Relaxed structures from a DFT study of the aqueous cleavage of the Si-O bond of Si(OH)3-OSiH3 (a cluster model of SiO2) by water; 6 further explicit waters

They can include metastable forms and fragments. Learned potentials proposed many of the starting structures.

The reactants' complex (20 H, 11 O and 2 Si atoms, singlet), relaxed in B3LYP-D4 in a continuum of water:
33
pbc="F F F"
O 1.682 2.255 -0.349
Si 0.458 1.371 -0.956
O 0.959 -0.19 -1.029
O -0.913 1.515 -0.066
O 0.098 1.934 -2.432
Si 0.203 1.792 -4.068
O -2.754 -0.551 -0.064
O -0.839 -2.179 -1.085
O -0.558 1.208 2.576
O 0.271 -2.917 1.402
O 2.45 -1.169 1.069
O -1.669 -1.239 2.464
O 2.196 1.387 2.161
H 1.958 2.022 0.581
H 0.29 -0.922 -1.127
H -0.812 1.482 0.925
H 0.471 0.381 -4.438
H 1.299 2.655 -4.568
H -1.084 2.229 -4.655
H -2.234 0.28 -0.16
H -3.647 -0.357 -0.387
H -1.666 -1.699 -0.83
H -1.033 -2.641 -1.915
H -1.047 1.767 3.199
H -0.958 0.296 2.645
H -0.092 -2.829 0.495
H 1.097 -2.385 1.373
H 2.039 -0.833 0.237
H 3.311 -1.532 0.81
H -2.191 -1.069 1.651
H -0.96 -1.859 2.164
H 1.26 1.336 2.462
H 2.413 0.461 1.911

The products' complex (20 H, 11 O and 2 Si atoms, singlet), relaxed in B3LYP-D4 in a continuum of water:
33
pbc="F F F"
O 1.627 -2.735 -0.189
Si 1.119 -1.24 0.203
O -0.317 -1.235 1.01
O 2.251 -0.623 1.19
O 0.345 2.166 -0.822
Si 1.493 3.323 -0.526
O 0.301 -3.983 -2.187
O 0.942 -0.4 -1.204
O 1.645 1.476 2.755
O -1.03 0.876 2.561
O -2.493 -1.639 -0.505
O -1.98 2.253 0.409
O -0.954 -1.603 -2.792
H 1.15 -3.229 -0.908
H -0.556 2.241 -0.382
H 2.043 0.158 1.771
H 1.181 4.049 0.729
H 1.549 4.296 -1.647
H 2.803 2.641 -0.416
H -0.35 -4.619 -1.852
H -0.231 -3.227 -2.529
H -1.142 -1.417 0.477
H 0.704 0.563 -1.109
H 1.984 1.354 3.654
H 0.668 1.361 2.829
H -1.572 0.62 3.322
H -0.82 0.038 2.077
H -2.878 -2.521 -0.388
H -2.094 -1.649 -1.407
H -1.745 1.816 1.265
H -2.258 3.151 0.645
H -0.247 -1.054 -2.376
H -1.139 -1.208 -3.658

An intermediate (20 H, 11 O and 2 Si atoms, singlet), relaxed in B3LYP-D4 in a continuum of water:
33
pbc="F F F"
O 0.707 2.875 -1.033
Si 0.475 1.401 -0.252
O 1.769 0.335 0.015
O 0.799 2.059 1.354
O 0.207 0.627 -1.841
Si 0.004 1.231 -3.347
O -2.853 -0.39 -1.442
O -0.554 -1.948 -1.495
O 0.693 0.376 3.454
O -0.324 -2.608 1.169
O 2.093 -1.524 1.961
O -1.368 -0.538 2.237
O -1.11 0.997 0.226
H 0.956 3.6 -0.443
H 1.946 -0.196 -0.775
H 0.152 2.726 1.625
H 1.238 1.869 -3.878
H -1.104 2.219 -3.424
H -0.337 0.091 -4.239
H -2.217 -1.133 -1.533
H -3.567 -0.734 -0.885
H -0.368 -2.428 0.197
H -0.165 -1.052 -1.677
H 1.322 -0.334 3.201
H -0.605 -0.21 2.849
H -0.228 -2.532 -2.195
H -1.016 -1.425 1.829
H 2.99 -1.888 1.949
H 2.068 -0.825 1.257
H -1.33 0.126 1.443
H 0.607 -2.407 1.425
H 0.811 1.051 2.727
H -1.69 0.59 -0.46

An intermediate (20 H, 11 O and 2 Si atoms, singlet), relaxed in B3LYP-D4 in a continuum of water:
33
pbc="F F F"
O 1.663 2.132 -1.722
Si 0.807 1.388 -0.498
O 1.34 -0.052 0.098
O -0.783 1.844 -0.207
O 0.031 0.412 -2.055
Si 0.235 0.829 -3.672
O -2.558 -0.102 0.545
O -1.509 -1.532 -1.535
O 0.448 1.488 3.242
O 0.67 -2.706 -0.44
O 0.267 -3.033 2.209
O -1.105 -0.78 2.835
O 1.408 2.342 0.811
H 2.156 2.924 -1.465
H 1.132 -0.908 -0.328
H -0.856 2.487 0.515
H 1.622 0.591 -4.117
H -0.18 2.225 -3.916
H -0.674 -0.086 -4.406
H -2.01 0.667 0.251
H -3.47 0.221 0.597
H -2.024 -1.167 -0.777
H -0.627 -0.367 -1.857
H 1.22 1.285 3.793
H -0.535 0.014 2.97
H -0.819 -2.114 -1.131
H 0.573 -2.911 0.528
H 1.088 -3.031 2.724
H -0.201 -2.192 2.463
H -1.673 -0.555 2.065
H 1.17 -3.438 -0.83
H 0.825 1.802 2.382
H 2.369 2.321 0.928
